Relaxed structures from a DFT study of interstitial Zn at the Frank partial of interstitial type in Si (Fd-3m)

They can include metastable forms and reference structures, such as a clean host or a free molecule. Learned potentials proposed many of the starting structures, and made any amorphous part.

The defect in the dipole's cell (Si624Zn), relaxed in r2SCAN:
625
Lattice="20.0514 -20.3168 -0.0005 20.2121 20.3168 -0.0013 0 0 15.3992" pbc="T T T"
Si 25.356 -12.408 0.008
Si 25.366 -10.07 0.039
Si 18.648 -9.758 0.014
Si 14.119 -9.153 0.007
Si 20.895 -9.017 0.029
Si 14.133 -6.762 0.042
Si 29.929 -6.67 0.037
Si 29.952 -4.319 0.026
Si 18.801 9.022 0.031
Si 25.589 9.18 0.01
Si 21.049 9.772 0.016
Si 14.326 10.05 0.04
Si 14.337 12.393 0
Si 27.651 -9.55 0.075
Si 27.644 -7.178 0.078
Si 20.913 -6.668 0.063
Si 23.19 -5.991 0.075
Si 16.367 -5.894 0.06
Si 23.226 -3.616 0.108
Si 16.378 -3.515 0.107
Si 25.511 -2.929 0.121
Si 11.798 -2.804 0.117
Si 18.655 -2.738 0.11
Si 21.059 2.748 0.125
Si 27.926 2.786 0.118
Si 23.352 3.523 0.13
Si 16.459 3.605 0.129
Si 23.347 5.906 0.07
Si 16.502 5.98 0.088
Si 9.781 6.556 0.117
Si 18.781 6.67 0.071
Si 25.583 6.782 0.057
Si 12.047 7.133 0.1
Si 12.044 9.511 0.073
Si 25.466 -0.507 0.228
Si 18.698 -0.365 0.171
Si 20.968 0.375 0.162
Si 14.171 2.895 0.155
Si 9.761 4.161 0.167
Si 27.711 0.223 0.293
Si 14.175 0.476 0.268
Si 11.914 -0.29 0.419
Si 8.296 -1.332 1.471
Si 31.332 1.377 1.462
Si 6.009 -1.13 1.6
Si 33.623 1.159 1.61
Si 33.666 -1.103 1.7
Si 5.95 1.13 1.656
Si 3.84 1.957 1.743
Si 37.794 1.983 1.747
Si 22.074 18.353 1.737
Si 19.731 -19.144 1.759
Si 17.561 -15.992 1.848
Si 6.382 -4.757 1.843
Si 8.501 -3.626 1.841
Si 35.788 -1.934 1.757
Si 22.123 16.012 1.836
Si 19.925 19.161 1.758
Si 24.12 -16.062 1.87
Si 19.755 -15.206 1.86
Si 26.443 -13.257 1.935
Si 13.094 -13.181 1.877
Si 19.75 -12.878 1.899
Si 15.276 -12.216 1.893
Si 21.983 -12.16 1.915
Si 15.278 -9.86 1.928
Si 10.813 -9.552 1.898
Si 17.505 -9.013 1.943
Si 10.855 -7.177 1.889
Si 33.328 -4.74 1.865
Si 35.617 -4.242 1.855
Si 28.877 -3.432 1.933
Si 31.219 3.679 1.883
Si 6.364 4.737 1.894
Si 33.329 4.809 1.851
Si 28.861 7.232 1.908
Si 22.201 9.031 1.943
Si 28.892 9.611 1.9
Si 24.427 9.892 1.927
Si 17.703 12.158 1.911
Si 24.431 12.251 1.888
Si 19.937 12.887 1.894
Si 26.611 13.235 1.87
Si 13.249 13.25 1.92
Si 19.93 15.219 1.852
Si 28.741 -10.452 2.009
Si 21.996 -9.83 1.951
Si 24.268 -9.22 1.967
Si 31.002 -7.522 1.991
Si 24.274 -6.868 1.995
Si 17.516 -6.653 1.981
Si 26.548 -6.274 2.006
Si 12.978 -6.018 1.97
Si 19.776 -5.886 1.993
Si 26.57 -3.892 2.027
Si 12.966 -3.584 2.031
Si 19.804 -3.523 2.03
Si 22.088 -2.801 2.038
Si 15.228 -2.73 2.041
Si 28.786 -1.118 1.978
Si 19.896 3.529 2.039
Si 19.926 5.893 1.999
Si 26.754 6.032 1.984
Si 13.114 6.204 2.031
Si 22.19 6.668 1.985
Si 15.393 6.826 2.009
Si 8.697 7.489 2.027
Si 15.413 9.19 1.971
Si 17.687 9.821 1.952
Si 10.959 10.423 2.001
Si 22.096 -0.419 2.086
Si 24.354 0.319 2.135
Si 17.57 0.424 2.11
Si 24.521 2.721 2.065
Si 17.604 2.8 2.056
Si 10.796 3.156 2.127
Si 26.818 3.575 2.058
Si 13.076 3.798 2.071
Si 15.304 -0.336 2.167
Si 10.876 0.721 2.42
Si 30.594 -0.162 3.01
Si 8.825 -0.064 3.333
Si 5.027 -1.92 3.545
Si 34.621 1.97 3.536
Si 32.42 -1.58 3.603
Si 2.871 -1.155 3.65
Si 7.151 1.599 3.575
Si 20.749 -18.341 3.685
Si 36.815 -1.133 3.668
Si 2.836 1.157 3.666
Si 36.774 1.181 3.658
Si 18.905 18.361 3.685
Si 20.833 -16 3.779
Si 23.05 -15.265 3.797
Si 16.472 -15.217 3.78
Si 23.079 -12.953 3.838
Si 16.434 -12.895 3.818
Si 18.646 -12.1 3.829
Si 11.974 -10.179 3.826
Si 9.707 -6.527 3.806
Si 5.176 -4.208 3.757
Si 9.725 -4.139 3.789
Si 32.238 -3.887 3.779
Si 7.448 3.882 3.816
Si 34.511 4.259 3.779
Si 30.051 6.675 3.834
Si 32.174 7.791 3.813
Si 27.743 10.265 3.825
Si 21.05 12.114 3.821
Si 27.784 12.628 3.799
Si 23.262 12.924 3.807
Si 16.61 12.965 3.831
Si 23.222 15.246 3.765
Si 16.633 15.281 3.788
Si 18.849 16.017 3.77
Si 25.358 -12.4 3.862
Si 25.37 -10.06 3.893
Si 18.644 -9.762 3.867
Si 27.656 -9.535 3.931
Si 14.134 -9.134 3.859
Si 20.889 -9.027 3.881
Si 27.646 -7.157 3.934
Si 14.14 -6.749 3.892
Si 20.901 -6.682 3.916
Si 29.914 -6.59 3.93
Si 23.173 -6.017 3.926
Si 16.374 -5.887 3.912
Si 29.929 -4.202 3.925
Zn 27.618 -0.564 3.924
Si 30.121 4.329 3.87
Si 23.345 5.909 3.911
Si 16.502 5.98 3.937
Si 18.782 6.67 3.919
Si 25.58 6.787 3.892
Si 18.802 9.022 3.879
Si 25.589 9.183 3.853
Si 12.042 9.516 3.928
Si 21.05 9.772 3.863
Si 14.324 10.057 3.892
Si 14.333 12.401 3.852
Si 23.198 -3.657 3.958
Si 16.384 -3.509 3.959
Si 25.461 -2.963 3.962
Si 11.798 -2.804 3.967
Si 18.662 -2.734 3.963
Si 18.711 -0.363 4.027
Si 20.986 0.376 4.021
Si 21.052 2.748 3.966
Si 14.171 2.895 4.005
Si 28.122 3.019 4.025
Si 23.338 3.526 3.957
Si 16.459 3.605 3.978
Si 9.761 4.163 4.018
Si 9.781 6.558 3.968
Si 12.046 7.137 3.952
Si 25.339 -0.561 4.101
Si 14.175 0.475 4.12
Si 11.913 -0.291 4.27
Si 29.479 1.064 4.634
Si 8.294 -1.333 5.32
Si 6.006 -1.131 5.447
Si 33.624 1.177 5.422
Si 33.654 -1.083 5.511
Si 5.948 1.129 5.504
Si 19.732 -19.143 5.603
Si 35.779 -1.919 5.578
Si 3.838 1.957 5.59
Si 37.797 1.986 5.59
Si 22.075 18.353 5.583
Si 19.927 19.163 5.601
Si 24.12 -16.062 5.719
Si 17.566 -15.988 5.698
Si 19.761 -15.199 5.709
Si 13.127 -13.108 5.748
Si 19.759 -12.867 5.75
Si 10.855 -7.175 5.743
Si 6.381 -4.757 5.691
Si 33.316 -4.725 5.724
Si 35.607 -4.228 5.704
Si 8.5 -3.626 5.69
Si 6.365 4.738 5.744
Si 33.408 4.908 5.747
Si 24.432 12.251 5.735
Si 19.937 12.887 5.741
Si 26.611 13.235 5.719
Si 19.93 15.219 5.698
Si 22.124 16.011 5.683
Si 26.445 -13.255 5.785
Si 15.304 -12.178 5.755
Si 21.995 -12.142 5.766
Si 15.292 -9.832 5.785
Si 22.015 -9.807 5.803
Si 10.814 -9.55 5.753
Si 24.293 -9.181 5.821
Si 17.517 -8.997 5.798
Si 30.998 -7.503 5.848
Si 24.314 -6.816 5.848
Si 17.524 -6.64 5.835
Si 12.979 -6.017 5.822
Si 19.784 -5.876 5.846
Si 31.419 1.657 5.79
Si 19.926 5.894 5.846
Si 26.733 6.065 5.828
Si 22.19 6.669 5.831
Si 28.85 7.251 5.765
Si 22.201 9.032 5.791
Si 15.413 9.19 5.819
Si 28.887 9.625 5.756
Si 17.687 9.821 5.8
Si 24.428 9.892 5.773
Si 17.703 12.158 5.757
Si 13.246 13.263 5.773
Si 28.742 -10.447 5.86
Si 26.599 -6.192 5.861
Si 26.627 -3.775 5.879
Si 12.966 -3.584 5.883
Si 19.813 -3.513 5.885
Si 28.919 -3.116 5.873
Si 22.099 -2.79 5.892
Si 15.228 -2.73 5.892
Si 24.503 2.745 5.88
Si 17.605 2.8 5.905
Si 19.897 3.53 5.886
Si 26.773 3.627 5.892
Si 13.076 3.799 5.92
Si 31.279 3.928 5.867
Si 13.114 6.204 5.881
Si 15.394 6.827 5.858
Si 8.698 7.492 5.878
Si 10.958 10.436 5.854
Si 22.11 -0.409 5.964
Si 15.305 -0.337 6.016
Si 24.368 0.35 6.016
Si 17.571 0.424 5.96
Si 10.796 3.156 5.977
Si 29.02 -0.645 6.333
Si 10.873 0.72 6.27
Si 8.821 -0.064 7.182
Si 5.026 -1.921 7.393
Si 30.981 0.093 7.441
Si 7.147 1.598 7.424
Si 34.629 1.955 7.384
Si 20.75 -18.34 7.531
Si 32.609 -1.579 7.509
Si 2.869 -1.156 7.498
Si 36.809 -1.134 7.506
Si 2.836 1.157 7.513
Si 36.785 1.182 7.503
Si 18.901 18.362 7.523
Si 20.836 -15.998 7.629
Si 23.052 -15.262 7.646
Si 16.499 -15.214 7.642
Si 5.176 -4.209 7.606
Si 9.723 -4.136 7.639
Si 34.551 4.247 7.65
Si 23.222 15.245 7.613
Si 16.634 15.282 7.63
Si 18.851 16.018 7.617
Si 16.448 -12.89 7.674
Si 23.084 -12.948 7.687
Si 25.364 -12.392 7.71
Si 18.658 -12.088 7.682
Si 11.959 -10.196 7.685
Si 25.379 -10.049 7.743
Si 18.659 -9.747 7.718
Si 14.123 -9.142 7.713
Si 20.907 -9.003 7.731
Si 14.135 -6.754 7.746
Si 9.706 -6.524 7.658
Si 32.249 -3.862 7.654
Si 7.448 3.881 7.665
Si 29.949 4.293 7.742
Si 29.973 6.654 7.716
Si 25.571 6.802 7.747
Si 32.134 7.765 7.675
Si 18.803 9.021 7.727
Si 25.584 9.194 7.706
Si 21.051 9.772 7.711
Si 14.325 10.057 7.74
Si 27.739 10.275 7.681
Si 21.051 12.113 7.669
Si 14.334 12.402 7.699
Si 27.781 12.635 7.652
Si 23.263 12.923 7.656
Si 16.612 12.966 7.676
Si 27.663 -9.518 7.779
Si 27.658 -7.134 7.784
Si 20.93 -6.652 7.765
Si 29.92 -6.543 7.776
Si 23.21 -5.965 7.777
Si 16.37 -5.889 7.764
Si 29.931 -4.134 7.796
Si 23.253 -3.587 7.81
Si 16.381 -3.511 7.811
Si 25.544 -2.876 7.825
Si 11.797 -2.803 7.817
Si 18.659 -2.734 7.814
Si 21.053 2.75 7.813
Si 27.919 2.878 7.838
Si 23.34 3.531 7.801
Si 16.459 3.605 7.827
Si 23.341 5.914 7.761
Si 16.503 5.98 7.785
Si 9.782 6.558 7.817
Si 18.782 6.67 7.767
Si 12.047 7.138 7.801
Si 12.042 9.519 7.775
Si 25.55 -0.452 7.935
Si 18.702 -0.363 7.882
Si 20.973 0.377 7.877
Si 14.172 2.893 7.853
Si 9.762 4.162 7.867
Si 14.174 0.474 7.968
Si 11.912 -0.291 8.119
Si 27.816 0.357 8.082
Si 8.29 -1.332 9.17
Si 6.002 -1.132 9.297
Si 33.713 1.17 9.33
Si 31.429 1.39 9.343
Si 33.787 -1.092 9.428
Si 5.945 1.129 9.353
Si 3.834 1.957 9.44
Si 37.803 1.987 9.439
Si 22.071 18.352 9.429
Si 19.92 19.161 9.448
Si 19.736 -19.144 9.451
Si 6.38 -4.755 9.543
Si 8.499 -3.625 9.541
Si 35.878 -1.943 9.465
Si 19.931 15.218 9.546
Si 22.125 16.01 9.532
Si 24.121 -16.061 9.568
Si 17.582 -15.988 9.557
Si 19.773 -15.198 9.564
Si 26.447 -13.253 9.634
Si 13.095 -13.182 9.588
Si 19.765 -12.866 9.601
Si 15.277 -12.214 9.6
Si 21.998 -12.14 9.616
Si 15.28 -9.858 9.631
Si 10.809 -9.544 9.608
Si 17.509 -9.008 9.645
Si 10.854 -7.171 9.596
Si 33.33 -4.732 9.577
Si 35.625 -4.241 9.559
Si 31.205 3.698 9.595
Si 6.365 4.739 9.592
Si 33.329 4.81 9.57
Si 28.825 7.278 9.638
Si 22.199 9.033 9.642
Si 28.879 9.644 9.619
Si 17.689 9.821 9.648
Si 24.425 9.896 9.629
Si 17.705 12.158 9.604
Si 24.429 12.253 9.588
Si 19.939 12.886 9.59
Si 26.609 13.238 9.572
Si 13.255 13.259 9.625
Si 28.745 -10.443 9.706
Si 22.018 -9.805 9.652
Si 24.293 -9.18 9.669
Si 31.002 -7.49 9.689
Si 24.314 -6.816 9.698
Si 17.523 -6.647 9.682
Si 26.594 -6.197 9.714
Si 12.977 -6.016 9.674
Si 19.786 -5.876 9.693
Si 26.63 -3.787 9.741
Si 12.964 -3.583 9.733
Si 19.817 -3.513 9.731
Si 22.107 -2.784 9.74
Si 15.226 -2.73 9.742
Si 24.482 2.754 9.743
Si 19.896 3.531 9.735
Si 26.736 3.634 9.748
Si 19.924 5.895 9.697
Si 26.723 6.073 9.682
Si 13.117 6.198 9.725
Si 22.187 6.67 9.683
Si 15.395 6.825 9.706
Si 8.7 7.494 9.725
Si 15.415 9.189 9.667
Si 10.959 10.444 9.697
Si 28.908 -3.136 9.769
Si 22.136 -0.407 9.795
Si 17.563 0.425 9.811
Si 24.409 0.355 9.839
Si 17.605 2.801 9.754
Si 10.796 3.155 9.826
Si 13.078 3.795 9.768
Si 15.299 -0.336 9.868
Si 28.826 -0.689 10.077
Si 10.873 0.72 10.119
Si 8.82 -0.063 11.031
Si 30.845 0.074 11.12
Si 5.02 -1.919 11.244
Si 32.535 -1.578 11.311
Si 2.862 -1.156 11.348
Si 7.146 1.598 11.273
Si 34.678 1.958 11.276
Si 20.746 -18.342 11.385
Si 36.858 -1.137 11.391
Si 2.832 1.156 11.364
Si 36.823 1.177 11.368
Si 18.937 18.356 11.394
Si 20.841 -16 11.482
Si 23.056 -15.263 11.497
Si 16.481 -15.215 11.482
Si 23.084 -12.95 11.537
Si 16.442 -12.894 11.519
Si 18.653 -12.091 11.529
Si 11.958 -10.213 11.528
Si 9.703 -6.522 11.51
Si 5.175 -4.206 11.458
Si 9.722 -4.135 11.491
Si 32.253 -3.872 11.498
Si 7.447 3.88 11.513
Si 29.971 4.197 11.531
Si 34.527 4.247 11.483
Si 29.991 6.587 11.528
Si 32.129 7.74 11.512
Si 27.731 10.282 11.541
Si 21.05 12.113 11.521
Si 14.341 12.396 11.55
Si 27.777 12.641 11.508
Si 23.261 12.924 11.509
Si 16.618 12.958 11.528
Si 23.221 15.246 11.465
Si 16.644 15.272 11.485
Si 18.859 16.013 11.47
Si 25.363 -12.395 11.559
Si 25.377 -10.053 11.591
Si 18.655 -9.752 11.566
Si 27.662 -9.527 11.627
Si 14.12 -9.152 11.558
Si 20.903 -9.007 11.579
Si 27.657 -7.146 11.632
Si 14.134 -6.761 11.592
Si 20.925 -6.657 11.614
Si 29.922 -6.568 11.628
Si 23.204 -5.972 11.626
Si 16.369 -5.892 11.61
Si 23.335 5.914 11.616
Si 16.503 5.98 11.636
Si 18.783 6.67 11.619
Si 25.566 6.797 11.605
Si 12.049 7.128 11.642
Si 18.803 9.022 11.578
Si 25.581 9.191 11.561
Si 12.047 9.504 11.61
Si 21.051 9.771 11.564
Si 14.327 10.052 11.589
Si 29.94 -4.168 11.654
Si 23.244 -3.596 11.661
Si 16.381 -3.513 11.657
Si 25.53 -2.888 11.678
Si 11.796 -2.803 11.668
Si 18.66 -2.736 11.66
Si 18.709 -0.364 11.721
Si 20.985 0.378 11.711
Si 21.045 2.751 11.667
Si 27.906 2.834 11.672
Si 14.173 2.895 11.705
Si 23.325 3.532 11.664
Si 16.462 3.605 11.678
Si 9.761 4.16 11.715
Si 9.782 6.555 11.664
Si 25.515 -0.464 11.796
Si 14.17 0.476 11.819
Si 27.775 0.304 11.917
Si 11.91 -0.29 11.97
Si 8.29 -1.33 13.019
Si 6.002 -1.131 13.146
Si 31.382 1.369 13.054
Si 33.718 -1.107 13.248
Si 5.945 1.13 13.204
Si 33.669 1.156 13.161
Si 19.743 -19.145 13.313
Si 35.829 -1.942 13.301
Si 3.833 1.955 13.29
Si 37.811 1.985 13.307
Si 22.081 18.352 13.292
Si 19.934 19.16 13.319
Si 24.121 -16.065 13.419
Si 17.572 -15.989 13.398
Si 19.764 -15.201 13.409
Si 13.089 -13.191 13.431
Si 19.76 -12.87 13.448
Si 15.271 -12.22 13.445
Si 10.854 -7.18 13.441
Si 6.378 -4.751 13.396
Si 33.334 -4.737 13.424
Si 35.626 -4.247 13.405
Si 8.497 -3.623 13.392
Si 31.201 3.667 13.422
Si 6.364 4.734 13.442
Si 33.317 4.8 13.411
Si 24.429 12.252 13.441
Si 19.939 12.885 13.443
Si 26.606 13.242 13.426
Si 19.933 15.216 13.4
Si 22.126 16.011 13.385
Si 26.444 -13.26 13.482
Si 21.993 -12.146 13.464
Si 15.276 -9.864 13.478
Si 22.012 -9.812 13.5
Si 10.809 -9.558 13.45
Si 24.287 -9.191 13.517
Si 17.504 -9.013 13.493
Si 31.014 -7.553 13.513
Si 24.305 -6.828 13.546
Si 17.517 -6.653 13.53
Si 12.977 -6.021 13.52
Si 19.778 -5.883 13.542
Si 26.73 6.045 13.529
Si 22.19 6.667 13.54
Si 28.843 7.229 13.461
Si 22.199 9.031 13.496
Si 15.415 9.187 13.518
Si 28.887 9.609 13.454
Si 17.689 9.819 13.5
Si 24.425 9.893 13.483
Si 10.965 10.402 13.533
Si 17.706 12.155 13.459
Si 13.255 13.251 13.471
Si 28.743 -10.457 13.553
Si 26.587 -6.22 13.561
Si 26.621 -3.813 13.585
Si 12.965 -3.586 13.581
Si 19.807 -3.52 13.58
Si 28.904 -3.182 13.609
Si 22.093 -2.794 13.588
Si 15.226 -2.731 13.589
Si 22.107 -0.416 13.643
Si 24.478 2.74 13.596
Si 17.607 2.8 13.608
Si 19.9 3.53 13.594
Si 26.742 3.599 13.596
Si 13.076 3.798 13.619
Si 19.926 5.894 13.55
Si 13.114 6.203 13.578
Si 15.394 6.824 13.557
Si 8.697 7.484 13.573
Si 15.302 -0.337 13.713
Si 24.366 0.34 13.689
Si 17.567 0.424 13.654
Si 10.796 3.156 13.676
Si 28.811 -0.725 13.88
Si 10.873 0.721 13.97
Si 8.821 -0.063 14.881
Si 30.823 0.098 14.883
Si 5.029 -1.918 15.098
Si 7.147 1.599 15.123
Si 34.629 1.947 15.116
Si 20.753 -18.342 15.241
Si 32.486 -1.579 15.152
Si 2.874 -1.154 15.205
Si 36.811 -1.14 15.233
Si 2.839 1.157 15.219
Si 36.785 1.175 15.213
Si 18.903 18.358 15.243
Si 20.832 -16.002 15.33
Si 23.049 -15.269 15.346
Si 16.477 -15.22 15.326
Si 5.175 -4.205 15.311
Si 9.724 -4.137 15.338
Si 32.241 -3.885 15.338
Si 34.524 4.241 15.32
Si 23.221 15.247 15.317
Si 16.641 15.275 15.336
Si 18.855 16.014 15.32
Si 23.077 -12.958 15.386
Si 16.437 -12.899 15.364
Si 18.648 -12.098 15.376
Si 11.958 -10.215 15.374
Si 9.705 -6.525 15.355
Si 7.448 3.881 15.365
Si 29.984 4.174 15.375
Si 30 6.571 15.371
Si 32.13 7.739 15.357
Si 27.742 10.266 15.377
Si 21.05 12.113 15.373
Si 27.783 12.629 15.35
Si 23.261 12.925 15.36
Si 16.614 12.96 15.38
